Relaxed structures from a DFT study of these cases:
- the reaction HfCl4 → HfCl3* + Cl* at a full inhibitor layer of butylphosphonic acid (bound by BuPO3H2 + OH* → PC4H10O3* + H2O; 3.3 per nm²), less one molecule per cell, on amorphous HfO2 with 6.7 OH per nm²
- HfCl4 adsorbed on a full inhibitor layer of butylphosphonic acid (bound by BuPO3H2 + OH* → PC4H10O3* + H2O; 3.3 per nm²), less one molecule per cell, on amorphous HfO2 with 6.7 OH per nm²
- the reaction O-H* + HfCl4 → O-HfCl3* + HCl at a full inhibitor layer of butylphosphonic acid (bound by BuPO3H2 + OH* → PC4H10O3* + H2O; 3.3 per nm²), less one molecule per cell, on amorphous HfO2 with 6.7 OH per nm²
- the reaction [C4H9O3P]H* + HfCl4 → [C4H9O3P]HfCl3* + HCl at a full inhibitor layer of butylphosphonic acid (bound by BuPO3H2 + OH* → PC4H10O3* + H2O; 3.3 per nm²), less one molecule per cell, on amorphous HfO2 with 6.7 OH per nm²
- the reaction HfCl4 → HfCl3* + Cl* at a full inhibitor layer of butylphosphonic acid (bound by BuPO3H2 + OH* → PC4H10O3* + H2O; 3.3 per nm²) on amorphous HfO2 with 6.7 OH per nm²
- the reaction [C4H10O3P]H* + HfCl4 → [C4H10O3P]HfCl3* + HCl at a full inhibitor layer of butylphosphonic acid (bound by BuPO3H2 + OH* → PC4H10O3* + H2O; 3.3 per nm²) on amorphous HfO2 with 6.7 OH per nm²
- HfCl4 adsorbed on a full inhibitor layer of butylphosphonic acid (bound by BuPO3H2 + OH* → PC4H10O3* + H2O; 3.3 per nm²) on amorphous HfO2 with 6.7 OH per nm²
- the reaction O-H* + HfCl4 → O-HfCl3* + HCl at a full inhibitor layer of butylphosphonic acid (bound by BuPO3H2 + OH* → PC4H10O3* + H2O; 3.3 per nm²) on amorphous HfO2 with 6.7 OH per nm²

They can include metastable forms and reference structures, such as a clean host or a free molecule. Learned potentials proposed many of the starting structures, and made any amorphous part.

A slab (C12Cl3H40Hf29O69P3), relaxed in r2SCAN+rVV10 with the first 49 atoms held:
156
Lattice="11.0452 0 0 -0.3012 10.8186 0 0 0 32.5" pbc="T T F"
H 3.936 6.808 6
O 4.147 7.473 6.655
H 0.503 1.544 7.021
H 2.618 3.776 7.005
O 1.034 0.885 7.479
O 1.971 3.436 7.627
H 6.892 8.544 7.691
O 1.544 9.102 7.869
O 9.528 8.735 8.066
Hf 3.057 7.979 8.209
H 4.377 10.627 8.22
O 2.018 6.307 8.3
O 4.565 9.685 8.312
O 6.901 8.257 8.61
Hf -0.088 9.996 8.559
O 10.165 4.413 8.75
Hf 2.333 1.742 8.914
O 4.261 1.958 8.916
Hf 1.026 4.792 8.981
H 6.879 6.044 8.958
O 9.872 0.572 9.287
O 6.962 5.309 9.578
O 7.571 2.533 9.751
Hf 8.725 8.243 9.782
O 1.72 0.124 9.932
Hf 5.617 9.168 10.042
O 1.548 3.061 10.13
Hf 8.717 4.309 10.109
O 3.958 7.954 10.117
Hf 5.618 2.347 10.356
O 9.403 6.454 10.389
O 10.53 9.066 10.431
O 5.564 0.263 10.567
Hf 8.797 1.012 10.78
O 7.66 9.826 10.836
O 0.983 5.385 10.872
O 5.046 4.194 10.951
O 6.887 7.56 10.973
O 9.74 2.813 11.216
Hf 6.206 5.764 11.69
O 1.466 8.172 11.661
Hf 0.733 10.249 11.7
Hf -0.152 6.857 11.828
Hf 0.517 3.438 11.92
O 7.726 4.499 11.956
O 4.279 2.079 12.061
O 6.846 1.814 12.203
Hf 3.387 7.977 12.179
O 5.192 9.052 12.168
O 9.951 0.147 12.251
O 0.976 1.456 12.302
O 4.203 6.097 12.36
O 2.819 10.151 12.566
Hf 5.158 0.305 12.672
O 10.362 5.029 12.664
Hf 7.389 8.7 12.742
Hf 4.018 4.013 12.768
O 9.402 8.082 12.772
O 2.13 3.755 13.183
O 6.763 6.861 13.397
O 6.692 10.452 13.517
Hf 7.45 3.086 13.645
O 0.444 9.875 13.685
Hf 10.811 1.046 13.945
O 0.402 6.865 13.933
O 5.631 4.101 13.965
O 8.867 1.729 14.196
O -0.019 3.111 14.216
O 3.119 8.055 14.239
O 8.236 4.824 14.525
O 4.414 0.253 14.563
Hf 10.241 5.075 14.71
Hf 10.179 8.54 14.719
Hf 2.253 10.093 14.714
O 7.936 8.727 14.845
O 1.631 1.123 14.987
O 3.278 5.131 14.993
O 6.577 1.813 15.132
H 4.781 7.089 15.06
Hf 7.934 0.153 15.162
Hf 1.855 3.291 15.245
Hf 7.46 6.619 15.292
Hf 1.955 6.815 15.38
O 9.665 10.49 15.374
O 3.781 2.75 15.669
O 5.36 6.627 15.686
O 9.494 6.818 15.658
O 0.924 5.079 15.805
O 0.972 8.618 15.773
Hf 4.942 4.522 16.038
Hf 4.983 1.205 16.304
O 9.627 3.988 16.632
H 10.098 0.783 16.688
O 6.882 5.142 16.694
O 3.138 10.279 16.693
O 6.297 10.619 16.729
H 7.53 4.447 16.884
O 0.766 2.711 17.029
O 9.557 1.511 17.076
H 6.276 9.793 17.231
O 5.736 2.916 17.319
O 2.662 7.027 17.313
P 10.336 2.886 17.383
O 7.206 7.74 17.365
O 3.99 4.958 17.811
H 6.61 7.152 17.854
H 8.003 7.802 17.915
H 1.17 0.585 18.012
H 0.836 8.822 18.003
H 5.341 2.964 18.198
P 3.055 10.589 18.22
O 4.175 1.061 18.303
P 3.197 6.117 18.417
H 9.709 9.97 18.41
H 1.234 4.902 18.63
H 9.871 7.447 18.557
H 8.772 5.298 18.685
C 1.364 10.77 18.755
H 7.973 2.894 18.907
C 0.689 9.407 18.914
O 3.691 9.459 19.011
C 10.135 3.004 19.157
C 10.248 9.476 19.228
H 6.362 4.928 19.253
C 1.808 5.499 19.349
O 4.118 6.874 19.397
C 9.707 8.071 19.446
H 10.451 2.029 19.542
H 2.486 2.882 19.504
C 8.702 3.352 19.586
H 10.835 3.742 19.551
C 8.494 4.86 19.649
H 1.198 6.377 19.587
H 1.683 0.5 19.703
H 8.65 8.074 19.721
H 1.187 8.873 19.728
H 3.947 3.691 20.012
C 7.073 5.248 20.017
H 6.976 6.33 20.14
H 10.072 10.083 20.123
C 2.939 3.425 20.342
H 10.231 7.578 20.27
H 9.192 5.274 20.386
Cl 6.49 9.546 20.357
H 8.51 2.919 20.572
C 2.146 4.7 20.61
Hf 4.422 8.432 20.622
H 6.77 4.81 20.97
H 1.206 4.443 21.112
H 2.696 5.334 21.314
H 3.643 1.648 21.37
C 3.031 2.529 21.568
H 2.043 2.184 21.885
Cl 2.755 9.455 21.941
H 3.476 3.064 22.41
Cl 5.08 6.97 22.379
